Relaxed crystal structures

LiZrCu4 (F-43m), relaxed in r2SCAN:
{"group": "F-43m", "cell": {"a": 6.915}, "sites": [["Li", "4a", 0, 0, 0], ["Zr", "4c", 0.25, 0.25, 0.25], ["Cu", "16e", 0.626, 0.626, 0.626]]}
